Relaxed structures from a DFT study of interstitial H near the interface of SiO2 on the polar faces of GaN

They can include metastable forms and reference structures, such as a clean host or a free molecule. Learned potentials proposed many of the starting structures, and made any amorphous part.

A periodic cell (Ga79H7N75O73Si33, charge -1), relaxed in r2SCAN:
267
Lattice="11.4786 0 0 -0.4415 11.4701 0 0.483 -0.349 25.1699" pbc="T T T"
N 8.444 7.218 0.51
N 2.282 8.862 0.455
N 4.574 11.127 0.617
N 9.362 4.199 0.709
N 3.201 5.747 0.732
N 0.098 6.495 0.727
N 5.394 8.023 0.7
N 6.23 4.895 0.751
N 10.692 9.578 0.839
N 1.869 0.479 0.865
N 10.295 1.204 0.912
N 7.178 1.94 0.906
N 0.991 3.484 0.859
N 7.702 10.371 0.854
N 4.094 2.739 0.98
Ga 4.055 9.361 1.225
Ga 7.995 5.451 1.267
Ga 1.859 7.077 1.274
Ga 10.234 7.75 1.259
Ga 7.183 8.563 1.325
Ga 1.01 10.107 1.329
Ga 6.739 0.126 1.389
Ga 3.701 0.898 1.356
Ga 8.959 2.446 1.439
Ga 2.744 4.009 1.447
Ga 11.103 4.755 1.367
Ga 4.979 6.215 1.378
Ga 0.542 1.719 1.508
Ga 5.864 3.202 1.533
Ga 9.435 10.905 1.497
N 4.075 9.329 3.229
N 3.663 0.903 3.341
N 11.131 4.736 3.327
N 8.043 5.509 3.261
N 4.97 6.268 3.321
N 1.881 7.059 3.259
N 10.235 7.789 3.252
N 7.174 8.548 3.284
N 1.006 10.084 3.291
N 6.736 0.133 3.353
N 0.567 1.691 3.429
N 8.936 2.45 3.394
N 5.853 3.204 3.447
N 2.75 3.99 3.38
N 9.402 10.858 3.424
Ga 0.103 6.536 3.911
Ga 8.491 7.274 3.942
Ga 5.399 8.062 3.928
Ga 2.333 8.829 3.938
Ga 1.897 0.39 3.973
Ga 10.272 1.182 4.031
Ga 7.176 1.911 4.016
Ga 4.068 2.691 4.01
Ga 0.983 3.487 4.005
Ga 9.358 4.253 3.967
Ga 6.301 5.01 3.986
Ga 3.2 5.783 3.955
Ga 10.727 9.553 3.953
Ga 7.62 10.327 3.976
Ga 4.528 11.091 3.967
N 1.884 0.389 5.928
N 0.986 3.471 5.936
N 9.36 4.253 5.918
N 6.293 5.011 5.933
N 3.217 5.772 5.902
N 0.116 6.531 5.884
N 8.494 7.286 5.906
N 5.414 8.059 5.901
N 2.339 8.839 5.901
N 10.738 9.566 5.907
N 7.625 10.331 5.933
N 4.535 11.098 5.931
N 10.276 1.171 5.978
N 7.163 1.922 5.952
N 4.066 2.701 5.96
Ga 8.929 2.46 6.545
Ga 11.137 4.74 6.537
Ga 1.897 7.048 6.512
Ga 10.26 7.801 6.545
Ga 6.745 0.135 6.578
Ga 3.641 0.9 6.567
Ga 0.585 1.68 6.576
Ga 5.848 3.224 6.562
Ga 2.739 4.003 6.565
Ga 8.044 5.518 6.597
Ga 4.973 6.281 6.579
Ga 7.176 8.555 6.578
Ga 4.101 9.319 6.582
Ga 1.005 10.089 6.588
Ga 9.405 10.826 6.555
N 1.925 7.054 8.438
N 6.759 0.141 8.534
N 3.639 0.904 8.516
N 0.603 1.672 8.53
N 8.916 2.457 8.47
N 5.839 3.231 8.506
N 2.711 4.015 8.504
N 11.136 4.719 8.478
N 4.982 6.278 8.541
N 10.258 7.806 8.497
N 7.189 8.561 8.541
N 9.431 10.812 8.503
N 8.028 5.513 8.557
N 4.12 9.32 8.554
N 1.011 10.097 8.565
Ga 10.264 1.176 9.026
Ga 0.154 6.526 9.004
Ga 7.159 1.951 9.142
Ga 4.045 2.732 9.072
Ga 9.368 4.224 9.135
Ga 4.54 11.134 9.144
Ga 1.904 0.403 9.249
Ga 0.969 3.462 9.198
Ga 6.26 4.987 9.243
Ga 3.207 5.778 9.187
Ga 8.507 7.289 9.204
Ga 5.452 8.033 9.219
Ga 2.33 8.802 9.16
Ga 10.745 9.548 9.228
Ga 7.671 10.344 9.18
N 10.232 1.187 10.898
N 0.225 6.529 10.863
N 3.987 2.767 10.952
N 7.125 1.96 11.087
N 9.356 4.211 11.07
N 3.222 5.773 11.108
N 2.372 8.807 11.107
N 7.744 10.369 11.123
N 4.536 11.155 11.124
N 0.896 3.435 11.216
N 6.218 4.958 11.245
N 8.508 7.276 11.173
N 5.48 8.055 11.235
N 1.934 0.416 11.293
N 10.796 9.494 11.277
Ga 4.126 9.347 11.516
Ga 11.105 4.851 11.607
Ga 6.805 0.164 11.719
Ga 0.431 1.577 11.737
Ga 8.923 2.421 11.673
Ga 5.72 3.126 11.738
Ga 10.348 7.596 11.686
Ga 9.54 10.917 11.699
Ga 3.753 1.058 11.76
Ga 2.716 4.003 11.8
Ga 8.015 5.456 11.768
Ga 1.889 7.006 11.795
Ga 7.27 8.619 11.895
Ga 4.918 6.264 11.96
Ga 1.107 10.049 11.955
O 10.619 6.066 13.04
O 11.028 0.389 13.18
O 4.895 2.059 13.203
H 2.728 3.936 13.321
H 1.649 6.947 13.299
O 8.951 1.985 13.428
O 6.666 -0.173 13.452
O 8.179 5.324 13.553
O 7.398 8.913 13.684
O 1.546 9.834 13.692
O 4.841 6.306 13.78
Si 9.609 5.567 14.234
Si 9.858 0.941 14.254
Si 7.11 10.346 14.407
O 8.574 11.077 14.64
Si 4.985 2.441 14.816
O 3.249 8.084 14.794
O 6.109 3.63 14.865
O 10.167 4.204 14.859
Si 2.478 9.503 14.961
O 3.635 10.637 15.016
Si 3.963 6.663 15.094
O 3.54 2.958 15.32
O 2.81 5.514 15.293
O 9.673 6.772 15.3
O 10.587 1.682 15.484
O 0.998 3.501 15.604
O 5.429 1.213 15.729
O 6.177 10.256 15.73
Si 10.911 3.222 15.91
Si 2.491 4.046 15.901
O 7.381 5.847 16.022
Si 4.823 11.099 16.045
Si 6.816 4.308 16.171
O 1.669 9.486 16.343
Si 8.548 6.927 16.444
O 4.787 6.781 16.518
O 8.249 8.504 16.62
O 7.97 3.338 16.713
O 10.623 9.732 16.772
O 5.624 4.434 17.274
O 10.403 3.457 17.434
Si 9.138 9.614 17.447
O 2.567 4.141 17.488
Si 0.574 9.502 17.512
O 4.336 10.797 17.546
H 7.083 0.996 17.557
O 8.319 10.959 17.559
Si 5.266 5.921 17.836
O 9.122 6.463 17.88
Si 8.888 3.212 18.07
O 0.621 8.069 18.29
O 0.935 10.706 18.556
Si 7.893 0.421 18.692
O 6.588 6.42 18.669
O 8.786 1.85 18.875
Si 2.739 4.835 18.918
O 4.044 5.806 18.886
O 9.517 9.147 18.963
Si 4.941 -0.26 19.117
O 8.369 4.374 19.103
Si 8.123 5.969 19.061
O 4.012 1.073 19.323
O 1.446 5.728 19.299
O 6.439 0.055 19.494
Si 0.974 7.241 19.635
O 2.953 3.595 19.906
O 3.971 9.927 20.004
Si 1.198 -0.187 20.074
O 8.198 11.138 20.085
O 1.653 1.361 20.271
Si 3.139 2.041 20.276
Si 9.399 10.148 20.259
O 2.218 7.966 20.36
O 8.538 6.641 20.462
O 10.722 11.058 20.524
O 11.17 7.141 20.64
Si 2.84 9.325 20.977
O 1.683 10.443 21.102
Si 9.706 7.425 21.266
O 9.376 8.998 21.426
O 3.929 2.188 21.686
O 5.286 0.018 22.36
O 3.235 8.92 22.518
Si 4.806 1.473 22.812
O 9.636 6.793 22.802
O 5.72 8.958 23.424
O 4.891 4.45 23.53
O 11.037 4.606 23.549
O 1.081 7.669 23.543
O 6.033 2.226 23.579
O 9.758 2.233 23.636
O 8.344 4.418 23.642
O 2.303 5.057 23.576
O 1.104 1.208 23.75
O 6.961 6.561 23.664
O 7.769 -0.233 23.822
O 4.272 6.9 23.816
O 8.29 8.645 23.849
Si 2.26 8.714 23.802
Ga 5.586 10.698 23.777
O 9.902 10.65 23.85
Ga 0.735 5.915 23.926
Si 8.516 7.062 23.929
O 1.615 10.213 23.902
O 3.678 1.059 23.981
Ga 6.585 3.994 23.962
Ga 10.839 0.894 24.094
Si 9.772 3.774 24.05
Si 3.757 5.381 24.102
Si 5.725 7.557 24.096
Si 8.428 10.179 24.245
Si 2.295 0.293 24.27
H 7.629 1.556 25.049
H 1.485 3.078 25.005
H 11.121 9.35 24.991
H 4.654 2.413 25.134

A periodic cell (Ga79H7N75O73Si33, charge -1), relaxed in r2SCAN:
267
Lattice="11.4786 0 0 -0.4415 11.4701 0 0.483 -0.349 25.1699" pbc="T T T"
N 2.271 8.864 0.435
N 8.453 7.22 0.467
N 4.559 11.111 0.594
N 9.339 4.19 0.696
N 6.221 4.888 0.735
N 3.185 5.746 0.703
N 0.083 6.493 0.695
N 5.396 8.001 0.673
N 1.855 0.477 0.815
N 0.964 3.478 0.838
N 10.678 9.576 0.81
N 7.688 10.333 0.795
N 10.272 1.198 0.902
N 7.157 1.921 0.893
N 4.065 2.731 0.958
Ga 7.981 5.454 1.247
Ga 10.22 7.748 1.239
Ga 4.045 9.339 1.203
Ga 3.678 0.887 1.339
Ga 11.078 4.752 1.348
Ga 1.838 7.07 1.254
Ga 7.176 8.537 1.305
Ga 0.989 10.11 1.31
Ga 6.731 0.102 1.368
Ga 8.931 2.438 1.431
Ga 2.715 4.007 1.424
Ga 4.959 6.202 1.361
Ga 0.524 1.709 1.488
Ga 5.839 3.188 1.51
Ga 9.407 10.891 1.474
N 7.988 5.5 3.244
N 1.823 7.046 3.237
N 10.178 7.779 3.228
N 4.02 9.31 3.202
N 6.686 0.111 3.329
N 3.606 0.886 3.316
N 11.072 4.725 3.308
N 4.912 6.251 3.3
N 7.122 8.533 3.261
N 0.948 10.075 3.271
N 0.512 1.674 3.408
N 8.881 2.434 3.38
N 5.799 3.188 3.426
N 2.691 3.978 3.357
N 9.341 10.843 3.4
Ga 3.138 5.771 3.942
Ga 0.039 6.525 3.896
Ga 8.434 7.262 3.932
Ga 5.341 8.044 3.909
Ga 2.27 8.814 3.922
Ga 10.664 9.54 3.94
Ga 4.471 11.073 3.942
Ga 1.837 0.377 3.967
Ga 10.213 1.164 4.018
Ga 7.119 1.893 4.002
Ga 4.008 2.677 3.986
Ga 0.921 3.471 3.989
Ga 9.297 4.236 3.955
Ga 6.24 4.996 3.972
Ga 7.562 10.307 3.973
N 1.787 0.372 5.919
N 7.078 1.899 5.938
N 3.973 2.68 5.931
N 0.887 3.448 5.918
N 9.261 4.223 5.906
N 6.193 4.997 5.919
N 3.117 5.756 5.886
N 0.007 6.518 5.864
N 8.399 7.271 5.894
N 5.316 8.038 5.878
N 2.237 8.816 5.884
N 10.636 9.547 5.894
N 7.53 10.306 5.931
N 4.441 11.075 5.9
N 10.182 1.143 5.963
Ga 3.551 0.878 6.548
Ga 5.753 3.201 6.537
Ga 2.643 3.98 6.543
Ga 11.037 4.724 6.517
Ga 1.782 7.023 6.502
Ga 6.64 0.114 6.567
Ga 0.477 1.659 6.58
Ga 8.842 2.427 6.554
Ga 7.946 5.499 6.578
Ga 4.867 6.269 6.578
Ga 10.155 7.787 6.551
Ga 7.066 8.525 6.579
Ga 4.001 9.299 6.561
Ga 0.899 10.07 6.576
Ga 9.308 10.806 6.562
N 11 4.705 8.447
N 1.757 7.017 8.426
N 6.616 0.117 8.519
N 3.522 0.877 8.49
N 0.456 1.648 8.537
N 8.812 2.409 8.49
N 5.719 3.202 8.474
N 2.585 3.983 8.476
N 7.901 5.494 8.529
N 4.834 6.268 8.545
N 10.108 7.797 8.514
N 7.028 8.519 8.543
N 3.975 9.296 8.518
N 9.296 10.779 8.517
N 0.863 10.075 8.55
Ga 3.922 2.704 9.049
Ga -0.014 6.498 9.027
Ga 10.141 1.117 9.108
Ga 7.033 1.926 9.126
Ga 9.239 4.207 9.113
Ga 2.192 8.771 9.118
Ga 7.516 10.305 9.146
Ga 1.782 0.384 9.214
Ga 0.829 3.456 9.174
Ga 6.129 4.963 9.2
Ga 3.048 5.749 9.168
Ga 8.354 7.26 9.222
Ga 4.397 11.086 9.155
Ga 5.271 8.036 9.263
Ga 10.607 9.528 9.255
N 3.846 2.741 10.927
N -0.03 6.488 10.893
N 10.105 1.073 11.016
N 9.184 4.193 11.03
N 2.166 8.75 11.024
N 6.989 1.936 11.079
N 3.004 5.75 11.095
N 7.527 10.309 11.068
N 4.371 11.103 11.121
N 1.814 0.401 11.218
N 0.727 3.451 11.153
N 6.057 4.92 11.169
N 8.307 7.24 11.202
N 5.231 8.069 11.298
N 10.636 9.483 11.425
Ga 8.79 2.409 11.641
Ga 6.615 0.13 11.652
Ga 3.609 1.026 11.745
Ga 0.364 1.622 11.737
Ga 5.567 3.1 11.708
Ga 10.894 4.817 11.656
Ga 2.546 3.968 11.77
Ga 7.83 5.396 11.784
Ga 1.657 6.989 11.755
Ga 10.138 7.55 11.787
Ga 3.818 9.363 11.759
Ga 9.254 10.815 11.779
Ga 4.742 6.214 11.86
Ga 7.047 8.583 11.879
Ga 1.039 10.062 11.869
O 10.284 6.003 13.141
O 4.699 1.927 13.183
H 1.22 7.049 13.221
H 2.527 3.74 13.27
O 6.726 0.02 13.43
O 11.513 1.012 13.434
O 9.128 2.304 13.404
O 2.498 9.997 13.356
O 7.888 5.066 13.559
O 4.739 5.951 13.638
O 7.38 9.047 13.629
O 8.869 11.18 13.906
Si 10.068 1.231 14.13
Si 7.296 10.541 14.23
Si 9.202 5.545 14.346
O 3.003 7.726 14.444
Si 4.704 2.098 14.828
Si 2.897 9.274 14.819
Si 3.818 6.377 14.896
O 2.618 5.274 15.06
O 5.968 3.035 15.199
O 9.895 4.401 15.246
O 8.9 6.874 15.189
O 4.399 9.71 15.199
O 3.279 2.709 15.286
O 4.884 0.731 15.643
O 10.27 1.746 15.639
O 0.788 3.46 15.73
O 6.75 10.711 15.753
Si 2.336 3.905 15.857
Si 10.702 3.267 16.074
O 1.902 9.556 16.065
Si 5.153 10.824 16.092
O 4.566 6.653 16.255
O 8.864 9.055 16.53
Si 8.311 7.522 16.554
Si 6.385 3.441 16.732
O 6.726 7.567 16.738
O 6.489 5.019 16.829
O 11.102 10.232 17.031
O 7.831 2.836 17.168
O 2.66 4.146 17.395
Si 5.751 6.354 17.472
Si 1.07 9.632 17.461
H 5.358 2.876 17.62
O 10.348 3.373 17.649
Si 9.603 9.982 17.597
O 4.871 10.62 17.66
O 9.038 6.712 17.771
O 9.193 -0.151 17.949
O 0.976 8.182 18.224
Si 8.888 3.207 18.357
O 4.482 5.844 18.484
O 1.711 10.718 18.498
Si 3.203 4.936 18.691
O 6.699 6.498 18.941
O 9.802 9.263 19.041
Si 8.244 6.145 19.078
O 8.522 4.538 19.176
O 1.965 5.857 19.236
Si 4.956 11.169 19.185
Si 8.504 0.407 19.33
O 6.933 0.115 19.421
O 4.529 1.065 19.35
O 8.85 1.979 19.414
Si 1.356 7.307 19.574
O 3.561 3.688 19.672
Si 1.751 -0.062 19.925
O 2.083 1.518 19.978
Si 3.586 2.155 20.125
O 4.463 9.94 20.148
O 2.476 8.186 20.337
O 11.246 11.12 20.274
O 8.89 6.802 20.425
Si 9.984 10.121 20.41
O 11.546 7.023 20.564
O 8.712 11.091 20.603
Si 3.192 9.45 21.039
O 2.181 10.715 21.096
Si 10.122 7.368 21.275
O 10.121 8.977 21.524
O 4.141 2.272 21.638
O 5.372 0.041 22.357
O 3.37 8.983 22.599
Si 4.875 1.491 22.817
O 9.833 6.755 22.812
O 5.833 8.951 23.417
O 4.906 4.426 23.528
O 2.324 5.061 23.535
O 1.159 7.649 23.474
O 6.084 2.22 23.631
O 9.731 2.226 23.616
O 8.371 4.439 23.612
O 11.091 4.537 23.564
O 7.04 6.576 23.616
O 1.094 1.216 23.715
O 8.428 8.645 23.699
O 7.789 -0.243 23.788
O 4.332 6.882 23.773
Si 2.289 8.728 23.792
O 1.599 10.213 23.842
Ga 5.604 10.68 23.791
O 9.92 10.675 23.819
O 3.671 1.065 23.899
Ga 0.749 5.905 23.9
Si 8.611 7.058 23.858
Si 9.78 3.764 24.041
Ga 6.612 4.006 23.957
Ga 10.832 0.914 24.099
Si 3.775 5.378 24.073
Si 5.781 7.538 24.065
Si 2.29 0.296 24.216
Si 8.45 10.163 24.19
H 7.605 1.545 25.036
H 1.451 3.075 24.983
H 11.104 9.352 24.963
H 4.625 2.414 25.114

A periodic cell (Ga79H7N75O73Si33, charge +1), relaxed in HSE06:
267
Lattice="11.4786 0 0 -0.4415 11.4701 0 0.483 -0.349 25.1699" pbc="T T T"
N 2.315 8.864 0.429
N 8.46 7.24 0.496
N 9.39 4.208 0.678
N 6.258 4.904 0.73
N 3.238 5.755 0.707
N 0.126 6.497 0.705
N 5.415 8.041 0.676
N 4.612 11.131 0.66
N 1.931 0.478 0.82
N 1.025 3.489 0.84
N 10.718 9.586 0.816
N 7.727 10.396 0.83
N 10.344 1.212 0.885
N 7.211 1.945 0.892
N 4.116 2.728 0.928
Ga 10.264 7.756 1.25
Ga 8.027 5.459 1.258
Ga 1.884 7.074 1.264
Ga 7.207 8.58 1.321
Ga 4.071 9.346 1.251
Ga 1.039 10.103 1.314
Ga 6.79 0.146 1.437
Ga 3.729 0.907 1.392
Ga 9 2.456 1.425
Ga 2.776 4.017 1.429
Ga 11.132 4.757 1.359
Ga 5.008 6.227 1.37
Ga 0.592 1.721 1.488
Ga 5.888 3.208 1.514
Ga 9.471 10.916 1.485
N 8.067 5.515 3.239
N 1.905 7.063 3.238
N 10.258 7.793 3.231
N 4.097 9.334 3.225
N 3.689 0.909 3.339
N 11.155 4.739 3.308
N 4.995 6.276 3.301
N 7.197 8.56 3.266
N 1.032 10.089 3.268
N 6.762 0.14 3.364
N 0.598 1.692 3.402
N 8.963 2.455 3.371
N 5.875 3.209 3.42
N 2.779 3.994 3.354
N 9.426 10.866 3.402
Ga 3.224 5.788 3.943
Ga 0.125 6.539 3.9
Ga 8.514 7.279 3.929
Ga 5.425 8.066 3.926
Ga 2.35 8.829 3.933
Ga 10.749 9.558 3.94
Ga 1.916 0.392 3.971
Ga 10.3 1.189 4.017
Ga 7.203 1.928 4.012
Ga 4.094 2.703 4.008
Ga 1.009 3.49 3.989
Ga 9.383 4.259 3.956
Ga 6.324 5.016 3.973
Ga 7.651 10.33 3.978
Ga 4.552 11.094 3.975
N 1.901 0.393 5.913
N 7.181 1.931 5.938
N 4.085 2.707 5.946
N 1.004 3.475 5.915
N 9.376 4.258 5.9
N 6.31 5.015 5.913
N 3.234 5.776 5.883
N 0.132 6.534 5.864
N 8.51 7.289 5.886
N 5.432 8.063 5.888
N 2.355 8.84 5.885
N 10.754 9.569 5.887
N 7.643 10.335 5.921
N 4.551 11.101 5.923
N 10.293 1.177 5.957
Ga 8.948 2.466 6.532
Ga 11.153 4.744 6.523
Ga 1.91 7.048 6.499
Ga 10.276 7.802 6.529
Ga 9.424 10.832 6.541
Ga 6.764 0.142 6.564
Ga 3.656 0.906 6.555
Ga 0.6 1.686 6.562
Ga 5.865 3.232 6.554
Ga 2.755 4.008 6.551
Ga 8.059 5.521 6.584
Ga 4.989 6.282 6.566
Ga 7.195 8.557 6.567
Ga 4.117 9.32 6.572
Ga 1.02 10.091 6.571
N 1.93 7.052 8.423
N 6.769 0.146 8.514
N 3.646 0.909 8.499
N 0.611 1.676 8.513
N 8.926 2.461 8.455
N 5.848 3.237 8.495
N 2.721 4.018 8.486
N 11.144 4.722 8.462
N 8.035 5.516 8.543
N 4.993 6.279 8.524
N 10.266 7.805 8.478
N 7.202 8.563 8.525
N 4.131 9.321 8.539
N 1.019 10.098 8.54
N 9.44 10.818 8.484
Ga 10.273 1.181 9.007
Ga 0.161 6.527 8.994
Ga 7.168 1.956 9.122
Ga 4.053 2.737 9.054
Ga 9.376 4.228 9.121
Ga 2.336 8.801 9.133
Ga 4.55 11.14 9.115
Ga 1.91 0.402 9.219
Ga 0.979 3.468 9.178
Ga 6.267 4.993 9.235
Ga 3.218 5.78 9.168
Ga 8.516 7.289 9.189
Ga 5.465 8.031 9.197
Ga 10.751 9.549 9.198
Ga 7.678 10.348 9.156
N 10.235 1.191 10.881
N 3.987 2.766 10.935
N 0.22 6.527 10.858
N 7.125 1.964 11.067
N 9.356 4.213 11.056
N 3.227 5.773 11.089
N 2.375 8.807 11.079
N 7.743 10.376 11.1
N 4.534 11.158 11.093
N 0.897 3.437 11.197
N 6.215 4.964 11.246
N 8.511 7.275 11.164
N 5.485 8.058 11.213
N 10.791 9.492 11.232
N 1.929 0.412 11.273
Ga 4.13 9.348 11.455
Ga 11.102 4.849 11.596
Ga 6.799 0.166 11.681
Ga 3.747 1.055 11.72
Ga 0.436 1.581 11.684
Ga 8.922 2.422 11.651
Ga 5.718 3.126 11.71
Ga 10.348 7.602 11.657
Ga 9.54 10.914 11.663
Ga 2.716 4.006 11.777
Ga 8.02 5.455 11.761
Ga 1.894 7.006 11.77
Ga 7.272 8.627 11.866
Ga 1.094 10.038 11.905
Ga 4.909 6.276 11.953
O 10.625 6.043 13.051
O 10.951 0.332 13.169
O 4.867 2.056 13.194
H 2.727 3.942 13.307
H 1.675 6.939 13.283
O 6.64 -0.154 13.421
O 8.943 1.999 13.412
O 8.183 5.305 13.551
O 7.409 8.956 13.656
O 1.463 9.76 13.65
O 4.76 6.403 13.777
Si 9.82 0.934 14.235
Si 9.6 5.581 14.238
Si 7.073 10.369 14.374
O 8.489 11.135 14.734
Si 4.936 2.421 14.798
O 6.034 3.631 14.881
Si 2.354 9.486 14.944
O 10.132 4.259 14.976
O 3.109 8.061 14.953
O 3.529 10.616 14.964
Si 3.904 6.666 15.12
O 3.488 2.898 15.331
O 2.807 5.467 15.325
O 9.601 6.827 15.273
O 10.573 1.681 15.453
O 5.406 1.188 15.721
O 0.964 3.495 15.699
O 6.1 10.238 15.679
Si 10.875 3.2 15.934
Si 2.476 4.009 15.932
Si 4.736 11.068 15.944
O 7.351 5.827 16.033
Si 6.755 4.304 16.166
O 1.481 9.595 16.289
Si 8.497 6.931 16.433
O 4.77 6.77 16.531
O 7.879 3.285 16.709
O 8.152 8.505 16.662
O 10.444 9.881 16.866
O 5.608 4.433 17.309
O 10.325 3.324 17.474
O 2.612 4.095 17.522
Si 0.445 9.597 17.493
Si 8.966 9.643 17.486
O 4.27 10.792 17.474
O 8.029 10.953 17.693
Si 5.255 5.927 17.847
O 9.093 6.46 17.862
Si 8.796 3.195 18.045
O 0.493 8.173 18.288
O 0.863 10.794 18.524
O 6.582 6.42 18.688
O 8.525 1.812 18.828
Si 2.73 4.869 18.91
O 4.046 5.815 18.912
Si 4.836 -0.168 18.988
Si 7.963 0.316 18.992
O 9.32 9.208 19.012
O 8.342 4.354 19.094
Si 8.115 5.961 19.054
O 6.372 0.283 19.245
O 3.948 1.174 19.211
O 1.441 5.805 19.193
Si 0.961 7.3 19.572
Si 1.139 -0.138 20.043
O 2.886 3.663 19.969
O 3.969 10.101 20.021
Si 3.082 2.097 20.228
O 2.237 8.051 20.227
O 1.614 1.397 20.262
O 8.58 6.62 20.448
Si 9.389 10.111 20.355
O 8.091 11.081 20.355
O 10.637 11.127 20.466
O 11.207 7.145 20.632
Si 2.809 9.384 20.923
O 1.613 10.462 21.047
Si 9.747 7.37 21.278
O 9.454 8.957 21.466
O 3.955 2.116 21.609
H 6.383 0.107 21.732
O 5.573 0.074 22.263
O 3.227 8.985 22.451
Si 4.853 1.523 22.76
O 9.642 6.784 22.812
O 5.674 8.992 23.408
O 6.048 2.26 23.515
O 4.929 4.473 23.496
O 11.06 4.615 23.51
O 1.164 7.615 23.484
O 9.835 2.24 23.599
O 8.373 4.397 23.601
O 2.347 5.017 23.566
O 6.974 6.594 23.645
O 1.211 1.194 23.718
O 7.766 -0.242 23.766
O 3.835 0.767 23.813
O 4.28 6.918 23.779
Si 2.298 8.687 23.774
O 8.29 8.677 23.822
O 9.906 10.697 23.803
Ga 0.784 5.883 23.92
Si 8.528 7.095 23.933
O 1.591 10.16 23.887
Ga 5.603 10.679 23.95
Si 9.808 3.779 24.026
Ga 6.621 4.062 23.96
Ga 10.924 0.918 24.087
Si 3.788 5.39 24.086
Si 5.73 7.579 24.084
Si 2.352 0.223 24.238
Si 8.454 10.207 24.236
H 7.676 1.55 25.039
H 1.519 3.093 24.989
H 11.155 9.356 24.972
H 4.691 2.405 25.087
